Relaxed crystal structures

BaCr(PO4)2 (C2/m), relaxed in r2SCAN+U:
{"group": "C2/m", "cell": {"a": 7.968, "b": 5.172, "c": 7.744, "beta": 95.67}, "sites": [["Ba", "2a", 0, 0, 0], ["Cr", "2c", 0, 0, 0.5], ["P", "4i", 0.373, 0, 0.7012], ["O", "4i", 0.2302, 0, 0.5504], ["O", "4i", 0.3167, 0, 0.8822], ["O", "8j", 0.0194, 0.2556, 0.3201]]}

Ba3HoCr4(PO4)8 (C2), relaxed in r2SCAN+U:
{"group": "C2", "cell": {"a": 14.956, "b": 10.379, "c": 10.684, "beta": 131.32}, "sites": [["Ba", "2a", 0, 0, 0], ["Ba", "4c", 0.2486, 0.735, 0.4967], ["Ho", "2a", 0, 0.5459, 0], ["Cr", "2b", 0, 0.2343, 0.5], ["Cr", "2b", 0, 0.7397, 0.5], ["Cr", "4c", 0.244, 0.4871, 0.9912], ["P", "4c", 0.0791, 0.2361, 0.8669], ["P", "4c", 0.0816, 0.7385, 0.8761], ["P", "4c", 0.1663, 0.4851, 0.6294], ["P", "4c", 0.1805, 0.9881, 0.6553], ["O", "4c", 0.0375, 0.7282, 0.1629], ["O", "4c", 0.0441, 0.2161, 0.1947], ["O", "4c", 0.0755, 0.7405, 0.7303], ["O", "4c", 0.0858, 0.2341, 0.728], ["O", "4c", 0.0999, 0.3638, 0.5209], ["O", "4c", 0.1048, 0.6088, 0.5278], ["O", "4c", 0.1134, 0.1064, 0.5414], ["O", "4c", 0.1215, 0.8659, 0.5494], ["O", "4c", 0.1275, 0.3679, 0.9579], ["O", "4c", 0.1418, 0.6119, 0.9801], ["O", "4c", 0.1503, 0.8575, 0.9862], ["O", "4c", 0.157, 0.4854, 0.7652], ["O", "4c", 0.1601, 0.1257, 0.9899], ["O", "4c", 0.1627, 0.9855, 0.7823], ["O", "4c", 0.1882, 0.4966, 0.2625], ["O", "4c", 0.2107, 0.98, 0.3142]]}

Ba3BiCr4(PO4)8 (P1), relaxed in r2SCAN+U:
{"group": "P1", "cell": {"a": 9.217, "b": 9.591, "c": 9.145, "alpha": 75.59, "beta": 68.8, "gamma": 111.34}, "sites": [["Bi", "1a", -0.0561, 0.0202, 1.039], ["Ba", "1a", 0.4815, -0.0015, 0.5171], ["Ba", "1a", 0.0042, 0.5147, 0.0001], ["Ba", "1a", 0.5108, 0.5045, 0.4956], ["Cr", "1a", 0.2495, 0.0018, 0.2475], ["Cr", "1a", 0.7484, -0.0018, 0.7481], ["Cr", "1a", 0.2499, 0.4972, 0.2549], ["Cr", "1a", 0.7508, 0.4995, 0.7529], ["P", "1a", 0.5359, 0.3674, 0.1673], ["P", "1a", 0.4637, 0.629, 0.8335], ["P", "1a", 0.0268, 0.3575, 0.6768], ["P", "1a", 0.9674, 0.6362, 0.3336], ["P", "1a", 0.5411, 0.8782, 0.1677], ["P", "1a", 0.4649, 0.1322, 0.8332], ["P", "1a", 0.0354, 0.8724, 0.668], ["P", "1a", 0.9603, 0.1221, 0.3319], ["O", "1a", 0.391, 0.2303, 0.1582], ["O", "1a", 0.6097, 0.771, 0.8381], ["O", "1a", 0.6056, 0.3113, 0.2833], ["O", "1a", 0.4016, 0.6827, 0.7084], ["O", "1a", 0.5417, 0.5198, 0.7814], ["O", "1a", 0.4578, 0.4726, 0.2272], ["O", "1a", 0.7015, 0.4782, 0.9794], ["O", "1a", 0.2999, 0.5287, 0.0194], ["O", "1a", 0.886, 0.2262, 0.6584], ["O", "1a", 0.1155, 0.7743, 0.3391], ["O", "1a", 0.0678, 0.2825, 0.8169], ["O", "1a", 0.8994, 0.6946, 0.2163], ["O", "1a", 0.0435, 0.5279, 0.2784], ["O", "1a", 0.9583, 0.4719, 0.7281], ["O", "1a", 0.1998, 0.4591, 0.4983], ["O", "1a", 0.8039, 0.5277, 0.5225], ["O", "1a", 0.4028, 0.731, 0.1731], ["O", "1a", 0.6126, 0.2704, 0.8388], ["O", "1a", 0.6354, 0.8423, 0.2706], ["O", "1a", 0.4174, 0.1944, 0.6985], ["O", "1a", 0.5367, 0.0158, 0.7885], ["O", "1a", 0.4618, 0.9829, 0.2269], ["O", "1a", 0.7103, 0.99, 0.9783], ["O", "1a", 0.2952, 0.0297, 0.0167], ["O", "1a", 0.8896, 0.73, 0.6657], ["O", "1a", 0.1, 0.2649, 0.3313], ["O", "1a", 0.1119, 0.8167, 0.7764], ["O", "1a", 0.9021, 0.1703, 0.1945], ["O", "1a", 0.0334, 0.0108, 0.2743], ["O", "1a", 0.9521, 0.9731, 0.737], ["O", "1a", 0.1932, 0.9875, 0.4775], ["O", "1a", 0.7909, 0.0192, 0.5143]]}

Ba3CdCr4(PO4)8 (P1), relaxed in r2SCAN+U:
{"group": "P1", "cell": {"a": 9.211, "b": 9.533, "c": 9.157, "alpha": 75.74, "beta": 68.6, "gamma": 111.58}, "sites": [["Cd", "1a", -0.0522, 0.0476, 1.0396], ["Ba", "1a", 0.4938, 0, 0.504], ["Ba", "1a", 0.0061, 0.5201, -0.0023], ["Ba", "1a", 0.5084, 0.5039, 0.4965], ["Cr", "1a", 0.2491, 0.0084, 0.2335], ["Cr", "1a", 0.7538, -0.0079, 0.7553], ["Cr", "1a", 0.2489, 0.498, 0.2549], ["Cr", "1a", 0.7522, 0.4991, 0.7513], ["P", "1a", 0.5348, 0.3719, 0.1625], ["P", "1a", 0.463, 0.6249, 0.8378], ["P", "1a", 0.0324, 0.3607, 0.6765], ["P", "1a", 0.9633, 0.6321, 0.3331], ["P", "1a", 0.5352, 0.8735, 0.1725], ["P", "1a", 0.4726, 0.1308, 0.8271], ["P", "1a", 0.0417, 0.8749, 0.6562], ["P", "1a", 0.9583, 0.1301, 0.3323], ["O", "1a", 0.3895, 0.2379, 0.1497], ["O", "1a", 0.6097, 0.7642, 0.846], ["O", "1a", 0.5971, 0.3116, 0.2828], ["O", "1a", 0.4009, 0.683, 0.7157], ["O", "1a", 0.5389, 0.5149, 0.7835], ["O", "1a", 0.4582, 0.48, 0.2222], ["O", "1a", 0.7037, 0.4835, 0.976], ["O", "1a", 0.2963, 0.5215, 0.0249], ["O", "1a", 0.8894, 0.2219, 0.6656], ["O", "1a", 0.111, 0.7784, 0.3309], ["O", "1a", 0.0865, 0.2957, 0.8064], ["O", "1a", 0.8933, 0.6813, 0.2155], ["O", "1a", 0.0432, 0.5231, 0.2817], ["O", "1a", 0.9604, 0.474, 0.7273], ["O", "1a", 0.2013, 0.4657, 0.4917], ["O", "1a", 0.8017, 0.5237, 0.5235], ["O", "1a", 0.3919, 0.7276, 0.1697], ["O", "1a", 0.6167, 0.2688, 0.8385], ["O", "1a", 0.5964, 0.8261, 0.3003], ["O", "1a", 0.4335, 0.1947, 0.6871], ["O", "1a", 0.5418, 0.0104, 0.7914], ["O", "1a", 0.4593, 0.9878, 0.2109], ["O", "1a", 0.7109, 0.9728, 0.9887], ["O", "1a", 0.2964, 0.0316, 0.0087], ["O", "1a", 0.8904, 0.7307, 0.6592], ["O", "1a", 0.1065, 0.2686, 0.3381], ["O", "1a", 0.1263, 0.8193, 0.7539], ["O", "1a", 0.8863, 0.1898, 0.2187], ["O", "1a", 0.0388, 0.0326, 0.2482], ["O", "1a", 0.9579, 0.9717, 0.7347], ["O", "1a", 0.1924, 0.9933, 0.4628], ["O", "1a", 0.8014, 0.0133, 0.5211]]}

Ba3YbTi4(PO4)8 (C2), no spin, relaxed in r2SCAN+U:
{"group": "C2", "cell": {"a": 15.129, "b": 10.436, "c": 10.876, "beta": 130.93}, "sites": [["Ba", "2a", 0, 0, 0], ["Ba", "4c", 0.2487, 0.2391, 0.4982], ["Yb", "2a", 0, 0.5356, 0], ["Ti", "2b", 0, 0.2376, 0.5], ["Ti", "2b", 0, 0.7442, 0.5], ["Ti", "4c", 0.2424, 0.4919, 0.99], ["P", "4c", 0.0755, 0.7443, 0.8686], ["P", "4c", 0.0767, 0.2395, 0.8654], ["P", "4c", 0.169, 0.4899, 0.6288], ["P", "4c", 0.1816, 0.9917, 0.6532], ["O", "4c", 0.0433, 0.2174, 0.1903], ["O", "4c", 0.0426, 0.7452, 0.175], ["O", "4c", 0.0704, 0.7452, 0.7237], ["O", "4c", 0.0783, 0.2379, 0.7256], ["O", "4c", 0.1019, 0.3702, 0.5225], ["O", "4c", 0.1036, 0.6121, 0.5268], ["O", "4c", 0.1134, 0.1094, 0.5417], ["O", "4c", 0.1174, 0.8706, 0.5467], ["O", "4c", 0.1261, 0.37, 0.9554], ["O", "4c", 0.1348, 0.6187, 0.9677], ["O", "4c", 0.1496, 0.8602, 0.9781], ["O", "4c", 0.1591, 0.1303, 0.9856], ["O", "4c", 0.1663, 0.4896, 0.7671], ["O", "4c", 0.1712, 0.9904, 0.7838], ["O", "4c", 0.1928, 0.4959, 0.2779], ["O", "4c", 0.2109, 0.9893, 0.3194]]}

Ba3Cr4(AsP3O12)(PO4)5 (P1), relaxed in r2SCAN+U:
{"group": "P1", "cell": {"a": 9.299, "b": 9.642, "c": 9.058, "alpha": 76.37, "beta": 69.05, "gamma": 112.52}, "sites": [["As", "1a", -0.0641, 0.0714, 1.0086], ["Ba", "1a", 0.4761, -0.0053, 0.5167], ["Ba", "1a", 0.008, 0.5335, 0], ["Ba", "1a", 0.5279, 0.5153, 0.4827], ["Cr", "1a", 0.2479, 0, 0.2415], ["Cr", "1a", 0.7518, -0.0006, 0.7381], ["Cr", "1a", 0.2533, 0.4966, 0.2524], ["Cr", "1a", 0.7495, 0.5, 0.7554], ["P", "1a", 0.5325, 0.3648, 0.1681], ["P", "1a", 0.4644, 0.6277, 0.8312], ["P", "1a", 0.0217, 0.3617, 0.6731], ["P", "1a", 0.9676, 0.6267, 0.3376], ["P", "1a", 0.5349, 0.8749, 0.1818], ["P", "1a", 0.471, 0.1321, 0.8311], ["P", "1a", 0.0357, 0.8786, 0.6612], ["P", "1a", 0.9608, 0.1137, 0.3226], ["O", "1a", 0.3885, 0.2302, 0.1548], ["O", "1a", 0.6133, 0.7731, 0.8331], ["O", "1a", 0.5986, 0.308, 0.2866], ["O", "1a", 0.4024, 0.6785, 0.7059], ["O", "1a", 0.541, 0.5178, 0.7833], ["O", "1a", 0.4581, 0.4722, 0.2257], ["O", "1a", 0.7021, 0.479, 0.9812], ["O", "1a", 0.3009, 0.5315, 0.017], ["O", "1a", 0.8826, 0.2294, 0.6557], ["O", "1a", 0.1163, 0.7711, 0.3372], ["O", "1a", 0.0475, 0.2779, 0.8302], ["O", "1a", 0.8966, 0.6707, 0.2196], ["O", "1a", 0.0441, 0.5181, 0.2883], ["O", "1a", 0.9635, 0.4791, 0.7247], ["O", "1a", 0.2016, 0.454, 0.5049], ["O", "1a", 0.804, 0.5217, 0.5275], ["O", "1a", 0.4107, 0.7352, 0.1624], ["O", "1a", 0.6157, 0.2698, 0.8426], ["O", "1a", 0.6007, 0.831, 0.3053], ["O", "1a", 0.4299, 0.1968, 0.6927], ["O", "1a", 0.5402, 0.0144, 0.7891], ["O", "1a", 0.4613, 0.9881, 0.2188], ["O", "1a", 0.7226, 0.9971, 0.9913], ["O", "1a", 0.2999, 0.0257, 0.0142], ["O", "1a", 0.8875, 0.7317, 0.6646], ["O", "1a", 0.0965, 0.2651, 0.3164], ["O", "1a", 0.1091, 0.8267, 0.7737], ["O", "1a", 0.9035, 0.1613, 0.1753], ["O", "1a", 0.0287, 0.0006, 0.2782], ["O", "1a", 0.9572, 0.9861, 0.7161], ["O", "1a", 0.1959, 0.9878, 0.4709], ["O", "1a", 0.7869, 0.0211, 0.503]]}

Ba3Cr4Sb(PO4)8 (P1), relaxed in r2SCAN+U:
{"group": "P1", "cell": {"a": 9.285, "b": 9.639, "c": 9.131, "alpha": 76.04, "beta": 68.58, "gamma": 111.81}, "sites": [["Sb", "1a", -0.0696, 0.0399, 1.0285], ["Ba", "1a", 0.4755, -0.0028, 0.5181], ["Ba", "1a", 0.0046, 0.5242, 0], ["Ba", "1a", 0.5203, 0.5097, 0.4874], ["Cr", "1a", 0.2458, -0.0012, 0.2446], ["Cr", "1a", 0.748, 0.0006, 0.7401], ["Cr", "1a", 0.2505, 0.4937, 0.2556], ["Cr", "1a", 0.7489, 0.4998, 0.7534], ["P", "1a", 0.5327, 0.3634, 0.1673], ["P", "1a", 0.4629, 0.629, 0.8316], ["P", "1a", 0.021, 0.3585, 0.6757], ["P", "1a", 0.9659, 0.6276, 0.336], ["P", "1a", 0.5396, 0.8794, 0.1678], ["P", "1a", 0.4668, 0.1335, 0.8317], ["P", "1a", 0.0321, 0.8746, 0.6633], ["P", "1a", 0.9615, 0.1191, 0.3275], ["O", "1a", 0.3885, 0.2279, 0.1574], ["O", "1a", 0.6097, 0.774, 0.8326], ["O", "1a", 0.6012, 0.3069, 0.2832], ["O", "1a", 0.4009, 0.6802, 0.7065], ["O", "1a", 0.5404, 0.5196, 0.7817], ["O", "1a", 0.4574, 0.4697, 0.2271], ["O", "1a", 0.7002, 0.4767, 0.9794], ["O", "1a", 0.3001, 0.5315, 0.0182], ["O", "1a", 0.8825, 0.229, 0.6548], ["O", "1a", 0.1138, 0.7712, 0.3352], ["O", "1a", 0.0478, 0.2783, 0.8271], ["O", "1a", 0.8945, 0.6738, 0.2194], ["O", "1a", 0.0427, 0.5189, 0.2861], ["O", "1a", 0.96, 0.4773, 0.7226], ["O", "1a", 0.1997, 0.453, 0.5032], ["O", "1a", 0.8021, 0.5231, 0.5261], ["O", "1a", 0.4067, 0.7283, 0.1747], ["O", "1a", 0.6125, 0.2701, 0.8402], ["O", "1a", 0.6394, 0.854, 0.2666], ["O", "1a", 0.422, 0.1975, 0.6966], ["O", "1a", 0.5363, 0.0166, 0.7863], ["O", "1a", 0.4597, 0.9833, 0.2233], ["O", "1a", 0.7117, 0.9934, 0.9755], ["O", "1a", 0.2976, 0.0278, 0.0161], ["O", "1a", 0.8859, 0.7302, 0.6645], ["O", "1a", 0.0998, 0.263, 0.3263], ["O", "1a", 0.1058, 0.8214, 0.7745], ["O", "1a", 0.9095, 0.1706, 0.1832], ["O", "1a", 0.0281, 0.0036, 0.2798], ["O", "1a", 0.9532, 0.9813, 0.7204], ["O", "1a", 0.1933, 0.9841, 0.4728], ["O", "1a", 0.7868, 0.0233, 0.5068]]}

Ba3CaTi4(PO4)8 (C2/m), no spin, relaxed in r2SCAN+U:
{"group": "C2/m", "cell": {"a": 15.142, "b": 10.422, "c": 10.854, "beta": 130.91}, "sites": [["Ba", "2a", 0, 0, 0], ["Ba", "4f", 0.25, 0.25, 0.5], ["Ca", "2b", 0, 0.5, 0], ["Ti", "4h", 0, 0.2464, 0.5], ["Ti", "4i", 0.2613, 0, 0.0132], ["P", "4i", 0.1818, 0, 0.6515], ["P", "4i", 0.333, 0, 0.3729], ["P", "8j", 0.0767, 0.2452, 0.8666], ["O", "4i", 0.1757, 0, 0.7865], ["O", "4i", 0.2126, 0, 0.3188], ["O", "4i", 0.3059, 0, 0.7153], ["O", "4i", 0.338, 0, 0.2364], ["O", "8j", 0.0425, 0.2245, 0.1865], ["O", "8j", 0.0771, 0.2456, 0.7254], ["O", "8j", 0.1011, 0.3789, 0.522], ["O", "8j", 0.1143, 0.1193, 0.5426], ["O", "8j", 0.1249, 0.376, 0.9574], ["O", "8j", 0.1602, 0.1362, 0.9856]]}

Ba3CaCr4(PO4)8 (C2), relaxed in HSE06:
{"group": "C2", "cell": {"a": 15.226, "b": 10.304, "c": 10.642, "beta": 131.48}, "sites": [["Ba", "2a", 0, 0, 0], ["Ba", "4c", 0.2482, 0.2441, 0.4971], ["Ca", "2a", 0, 0.5357, 0], ["Cr", "2b", 0, 0.2424, 0.5], ["Cr", "2b", 0, 0.7463, 0.5], ["Cr", "4c", 0.2428, 0.4935, 0.993], ["P", "4c", 0.081, 0.7466, 0.8698], ["P", "4c", 0.0824, 0.2408, 0.868], ["P", "4c", 0.1645, 0.4938, 0.6295], ["P", "4c", 0.1752, 0.9951, 0.6444], ["O", "4c", 0.0377, 0.2239, 0.1899], ["O", "4c", 0.0379, 0.7494, 0.1799], ["O", "4c", 0.0799, 0.7472, 0.724], ["O", "4c", 0.0851, 0.241, 0.7252], ["O", "4c", 0.0992, 0.3718, 0.5212], ["O", "4c", 0.1009, 0.618, 0.525], ["O", "4c", 0.1076, 0.1154, 0.5336], ["O", "4c", 0.1103, 0.8724, 0.537], ["O", "4c", 0.1353, 0.3707, 0.9635], ["O", "4c", 0.1383, 0.6188, 0.9698], ["O", "4c", 0.1531, 0.8646, 0.981], ["O", "4c", 0.1586, 0.4937, 0.7685], ["O", "4c", 0.1598, 0.1265, 0.9859], ["O", "4c", 0.1682, 0.9933, 0.7826], ["O", "4c", 0.2012, 0.498, 0.2898], ["O", "4c", 0.2154, 0.9934, 0.3152]]}

Ba3YCr4(PO4)8 (C2), relaxed in r2SCAN+U:
{"group": "C2", "cell": {"a": 14.97, "b": 10.377, "c": 10.662, "beta": 131.23}, "sites": [["Ba", "2a", 0, 0, 0], ["Ba", "4c", 0.2489, 0.7359, 0.4972], ["Y", "2a", 0, 0.5422, 0], ["Cr", "2b", 0, 0.2354, 0.5], ["Cr", "2b", 0, 0.7402, 0.5], ["Cr", "4c", 0.2444, 0.488, 0.9918], ["P", "4c", 0.0792, 0.2372, 0.8674], ["P", "4c", 0.082, 0.7391, 0.8761], ["P", "4c", 0.1662, 0.4861, 0.6291], ["P", "4c", 0.1793, 0.9887, 0.6533], ["O", "4c", 0.0373, 0.729, 0.1643], ["O", "4c", 0.0438, 0.2178, 0.1937], ["O", "4c", 0.0773, 0.7407, 0.7311], ["O", "4c", 0.0859, 0.2353, 0.7283], ["O", "4c", 0.1, 0.3647, 0.5207], ["O", "4c", 0.1044, 0.6095, 0.5269], ["O", "4c", 0.1127, 0.1074, 0.5401], ["O", "4c", 0.1198, 0.8668, 0.5467], ["O", "4c", 0.1276, 0.3689, 0.959], ["O", "4c", 0.1426, 0.6129, 0.9809], ["O", "4c", 0.1503, 0.8584, 0.986], ["O", "4c", 0.157, 0.4863, 0.7653], ["O", "4c", 0.1597, 0.1263, 0.9899], ["O", "4c", 0.1623, 0.9862, 0.7813], ["O", "4c", 0.19, 0.4964, 0.2661], ["O", "4c", 0.2111, 0.9813, 0.3146]]}

Ba3SrCr4(PO4)8 (C2/m), relaxed in r2SCAN+U:
{"group": "C2/m", "cell": {"a": 15.3, "b": 10.343, "c": 10.504, "beta": 131.14}, "sites": [["Ba", "2a", 0, 0, 0], ["Ba", "4f", 0.25, 0.25, 0.5], ["Sr", "2b", 0, 0.5, 0], ["Cr", "4h", 0, 0.249, 0.5], ["Cr", "4i", 0.2537, 0, 0.0035], ["P", "4i", 0.1685, 0, 0.633], ["P", "4i", 0.3367, 0, 0.3743], ["P", "8j", 0.0844, 0.2491, 0.8738], ["O", "4i", 0.1613, 0, 0.7733], ["O", "4i", 0.2166, 0, 0.3171], ["O", "4i", 0.2902, 0, 0.6954], ["O", "4i", 0.3435, 0, 0.2337], ["O", "8j", 0.0354, 0.2441, 0.1828], ["O", "8j", 0.089, 0.2491, 0.7307], ["O", "8j", 0.099, 0.3776, 0.5179], ["O", "8j", 0.1032, 0.1216, 0.5239], ["O", "8j", 0.1434, 0.375, 0.9768], ["O", "8j", 0.1544, 0.13, 0.9857]]}

Ba3AgCr4(PO4)8 (P1), relaxed in r2SCAN+U:
{"group": "P1", "cell": {"a": 9.235, "b": 9.532, "c": 9.201, "alpha": 75.8, "beta": 68.03, "gamma": 111.21}, "sites": [["Ag", "1a", -0.0553, 0.0295, 1.042], ["Ba", "1a", 0.4972, 0.001, 0.5015], ["Ba", "1a", 0.004, 0.5127, -0.0025], ["Ba", "1a", 0.5025, 0.5, 0.4997], ["Cr", "1a", 0.2477, 0.0103, 0.2318], ["Cr", "1a", 0.7562, -0.0081, 0.7567], ["Cr", "1a", 0.2485, 0.4995, 0.2531], ["Cr", "1a", 0.7526, 0.4994, 0.749], ["P", "1a", 0.5337, 0.3723, 0.1605], ["P", "1a", 0.4655, 0.6269, 0.8371], ["P", "1a", 0.0343, 0.3632, 0.674], ["P", "1a", 0.9619, 0.6328, 0.3318], ["P", "1a", 0.5311, 0.8724, 0.1713], ["P", "1a", 0.4751, 0.1307, 0.8262], ["P", "1a", 0.0415, 0.873, 0.654], ["P", "1a", 0.9591, 0.1331, 0.335], ["O", "1a", 0.3893, 0.2391, 0.1476], ["O", "1a", 0.6113, 0.7636, 0.8466], ["O", "1a", 0.5952, 0.3107, 0.2798], ["O", "1a", 0.4065, 0.6868, 0.7139], ["O", "1a", 0.5409, 0.5157, 0.7826], ["O", "1a", 0.4582, 0.4813, 0.2201], ["O", "1a", 0.7029, 0.4836, 0.9732], ["O", "1a", 0.2973, 0.5221, 0.0235], ["O", "1a", 0.8918, 0.2221, 0.6663], ["O", "1a", 0.107, 0.7798, 0.3292], ["O", "1a", 0.0937, 0.306, 0.7989], ["O", "1a", 0.8879, 0.6776, 0.2185], ["O", "1a", 0.0437, 0.525, 0.2792], ["O", "1a", 0.9581, 0.4753, 0.7243], ["O", "1a", 0.2006, 0.4708, 0.4863], ["O", "1a", 0.8012, 0.5227, 0.524], ["O", "1a", 0.3896, 0.7294, 0.1656], ["O", "1a", 0.6167, 0.2686, 0.8374], ["O", "1a", 0.5853, 0.8195, 0.3021], ["O", "1a", 0.4359, 0.1934, 0.6868], ["O", "1a", 0.5457, 0.0111, 0.7891], ["O", "1a", 0.4559, 0.9876, 0.2102], ["O", "1a", 0.707, 0.9744, 0.9873], ["O", "1a", 0.2996, 0.0302, 0.0088], ["O", "1a", 0.8909, 0.7308, 0.6566], ["O", "1a", 0.108, 0.2707, 0.3399], ["O", "1a", 0.1246, 0.816, 0.7513], ["O", "1a", 0.8809, 0.1944, 0.233], ["O", "1a", 0.0411, 0.0369, 0.2501], ["O", "1a", 0.9581, 0.9711, 0.7315], ["O", "1a", 0.1931, 0.9928, 0.4609], ["O", "1a", 0.8053, 0.0117, 0.5257]]}

Ba3AgCr4(PO4)8 (P1), relaxed in HSE06:
{"group": "P1", "cell": {"a": 9.332, "b": 9.669, "c": 9.323, "alpha": 75.64, "beta": 66.94, "gamma": 110.35}, "sites": [["Ag", "1a", -0.1197, 0.0796, 1.0526], ["Ba", "1a", 0.4795, -0.0008, 0.5176], ["Ba", "1a", 0.0101, 0.529, -0.0044], ["Ba", "1a", 0.5188, 0.5027, 0.4904], ["Cr", "1a", 0.247, 0.0038, 0.2341], ["Cr", "1a", 0.7526, -0.0029, 0.7433], ["Cr", "1a", 0.2512, 0.4903, 0.2601], ["Cr", "1a", 0.751, 0.4987, 0.7513], ["P", "1a", 0.5305, 0.3599, 0.1658], ["P", "1a", 0.4652, 0.6307, 0.8348], ["P", "1a", 0.0254, 0.3563, 0.6787], ["P", "1a", 0.9678, 0.627, 0.3334], ["P", "1a", 0.5321, 0.8696, 0.1668], ["P", "1a", 0.4751, 0.14, 0.8264], ["P", "1a", 0.0356, 0.8676, 0.6531], ["P", "1a", 0.9702, 0.1366, 0.3308], ["O", "1a", 0.3864, 0.2264, 0.162], ["O", "1a", 0.612, 0.778, 0.8256], ["O", "1a", 0.593, 0.3016, 0.2828], ["O", "1a", 0.3937, 0.6809, 0.723], ["O", "1a", 0.5479, 0.5275, 0.7748], ["O", "1a", 0.4509, 0.4652, 0.23], ["O", "1a", 0.6963, 0.4731, 0.979], ["O", "1a", 0.308, 0.5299, 0.026], ["O", "1a", 0.885, 0.218, 0.6741], ["O", "1a", 0.1111, 0.7806, 0.3144], ["O", "1a", 0.0746, 0.2944, 0.8111], ["O", "1a", 0.8905, 0.6543, 0.2217], ["O", "1a", 0.0567, 0.5229, 0.2855], ["O", "1a", 0.9538, 0.4695, 0.7267], ["O", "1a", 0.1985, 0.4539, 0.4977], ["O", "1a", 0.8081, 0.5259, 0.5242], ["O", "1a", 0.3953, 0.7122, 0.1894], ["O", "1a", 0.6155, 0.2774, 0.8338], ["O", "1a", 0.6165, 0.8501, 0.278], ["O", "1a", 0.4392, 0.2025, 0.687], ["O", "1a", 0.5438, 0.0204, 0.7911], ["O", "1a", 0.4553, 0.9812, 0.2017], ["O", "1a", 0.7002, 0.9595, 0.978], ["O", "1a", 0.3021, 0.044, 0.0095], ["O", "1a", 0.8896, 0.7204, 0.6633], ["O", "1a", 0.1097, 0.2725, 0.3394], ["O", "1a", 0.1103, 0.819, 0.7609], ["O", "1a", 0.9222, 0.208, 0.2014], ["O", "1a", 0.0387, 0.0249, 0.2798], ["O", "1a", 0.9545, 0.9745, 0.7028], ["O", "1a", 0.1966, 0.9696, 0.462], ["O", "1a", 0.7964, 0.0389, 0.5125]]}
